Relaxed crystal structures

TbAl2Si2 (P-3m1), relaxed in r2SCAN:
{"group": "P-3m1", "cell": {"a": 4.178, "c": 6.629}, "sites": [["Tb", "1a", 0, 0, 0], ["Al", "2d", "1/3", "2/3", 0.6422], ["Si", "2d", "1/3", "2/3", 0.2617]]}

Tb2Mo4Al3C3 (C2/m), relaxed in r2SCAN:
{"group": "C2/m", "cell": {"a": 5.495, "b": 9.596, "c": 7.121, "beta": 105.45}, "sites": [["Tb", "4i", 0.0777, 0, 0.2626], ["Mo", "8j", 0.1202, 0.3401, 0.3481], ["Al", "2b", 0, 0.5, 0], ["Al", "4e", 0.25, 0.25, 0], ["C", "2d", 0, 0.5, 0.5], ["C", "4h", 0, 0.1745, 0.5]]}

Tb2Al3C3H2 (P63/mmc), relaxed in r2SCAN:
{"group": "P6_3/mmc", "cell": {"a": 3.47, "c": 23.427}, "sites": [["Tb", "4f", "1/3", "2/3", 0.0671], ["Al", "4f", "1/3", "2/3", 0.6651], ["Al", "2b", 0, 0, 0.25], ["C", "4e", 0, 0, 0.1356], ["C", "2d", "1/3", "2/3", 0.75], ["H", "4f", "1/3", "2/3", 0.9722]]}

TbAl2C2H (R-3m), relaxed in r2SCAN:
{"group": "R-3m", "cell": {"a": 3.466, "c": 42.938}, "sites": [["Tb", "6c", 0, 0, 0.1269], ["Al", "6c", 0, 0, 0.2601], ["Al", "6c", 0, 0, 0.3543], ["C", "6c", 0, 0, 0.4283], ["C", "6c", 0, 0, 0.3049], ["H", "6c", 0, 0, 0.1809]]}

Tb2Al3C3H2 (R3m), relaxed in r2SCAN:
{"group": "R3m", "cell": {"a": 3.453, "c": 35.435}, "sites": [["Tb", "3a", 0, 0, 0.121], ["Tb", "3a", 0, 0, 0.8782], ["Al", "3a", 0, 0, 0.7231], ["Al", "3a", 0, 0, 0.6106], ["Al", "3a", 0, 0, 0.3362], ["C", "3a", 0, 0, 0.4074], ["C", "3a", 0, 0, 0.2564], ["C", "3a", 0, 0, 0.6665], ["H", "3a", 0, 0, 0.8134], ["H", "3a", 0, 0, 0.1819]]}

Tb3Al6C6H2 (R-3m), relaxed in r2SCAN:
{"group": "R-3m", "cell": {"a": 3.45, "c": 61.139}, "sites": [["Tb", "3a", 0, 0, 0], ["Tb", "6c", 0, 0, 0.1409], ["Al", "6c", 0, 0, 0.2954], ["Al", "6c", 0, 0, 0.4039], ["Al", "6c", 0, 0, 0.2301], ["C", "6c", 0, 0, 0.3599], ["C", "6c", 0, 0, 0.2627], ["C", "6c", 0, 0, 0.4479], ["H", "6c", 0, 0, 0.1772]]}

TbAlCH (R-3m), relaxed in r2SCAN:
{"group": "R-3m", "cell": {"a": 3.533, "c": 27.346}, "sites": [["Tb", "6c", 0, 0, 0.112], ["Al", "6c", 0, 0, 0.303], ["C", "6c", 0, 0, 0.3803], ["H", "6c", 0, 0, 0.1937]]}

Tb2AlC2H (R-3m), relaxed in r2SCAN:
{"group": "R-3m", "cell": {"a": 3.578, "c": 45.735}, "sites": [["Tb", "6c", 0, 0, 0.0693], ["Tb", "6c", 0, 0, 0.2036], ["Al", "6c", 0, 0, 0.3515], ["C", "6c", 0, 0, 0.3052], ["C", "6c", 0, 0, 0.4328], ["H", "6c", 0, 0, 0.1522]]}

Tb5Al4C6H2 (R-3m), relaxed in r2SCAN:
{"group": "R-3m", "cell": {"a": 3.542, "c": 64.317}, "sites": [["Tb", "3a", 0, 0, 0], ["Tb", "6c", 0, 0, 0.0976], ["Tb", "6c", 0, 0, 0.1928], ["Al", "6c", 0, 0, 0.2986], ["Al", "6c", 0, 0, 0.3942], ["C", "6c", 0, 0, 0.3601], ["C", "6c", 0, 0, 0.2665], ["C", "6c", 0, 0, 0.4518], ["H", "6c", 0, 0, 0.1563]]}

Tb2CH2 (P-3m1), relaxed in r2SCAN:
{"group": "P-3m1", "cell": {"a": 3.682, "c": 6.038}, "sites": [["Tb", "2d", "1/3", "2/3", 0.2251], ["C", "1a", 0, 0, 0], ["H", "2d", "1/3", "2/3", 0.6102]]}

Tb5Al4C6H2 (R3m), relaxed in r2SCAN:
{"group": "R3m", "cell": {"a": 3.54, "c": 64.227}, "sites": [["Tb", "3a", 0, 0, 0], ["Tb", "3a", 0, 0, 0.0979], ["Tb", "3a", 0, 0, 0.8077], ["Tb", "3a", 0, 0, 0.9067], ["Tb", "3a", 0, 0, 0.6165], ["Al", "3a", 0, 0, 0.7018], ["Al", "3a", 0, 0, 0.3945], ["Al", "3a", 0, 0, 0.5107], ["Al", "3a", 0, 0, 0.2034], ["C", "3a", 0, 0, 0.3606], ["C", "3a", 0, 0, 0.7341], ["C", "3a", 0, 0, 0.4522], ["C", "3a", 0, 0, 0.1699], ["C", "3a", 0, 0, 0.5435], ["C", "3a", 0, 0, 0.2614], ["H", "3a", 0, 0, 0.9662], ["H", "3a", 0, 0, 0.6544]]}

Tb5Al4C6H2 (R3m), relaxed in r2SCAN:
{"group": "R3m", "cell": {"a": 3.524, "c": 66.177}, "sites": [["Tb", "3a", 0, 0, 0], ["Tb", "3a", 0, 0, 0.1291], ["Tb", "3a", 0, 0, 0.8453], ["Tb", "3a", 0, 0, 0.2201], ["Tb", "3a", 0, 0, 0.2913], ["Al", "3a", 0, 0, 0.7014], ["Al", "3a", 0, 0, 0.3952], ["Al", "3a", 0, 0, 0.7613], ["Al", "3a", 0, 0, 0.5889], ["C", "3a", 0, 0, 0.3596], ["C", "3a", 0, 0, 0.7317], ["C", "3a", 0, 0, 0.4404], ["C", "3a", 0, 0, 0.5338], ["C", "3a", 0, 0, 0.923], ["C", "3a", 0, 0, 0.6438], ["H", "3a", 0, 0, 0.8102], ["H", "3a", 0, 0, 0.1632]]}
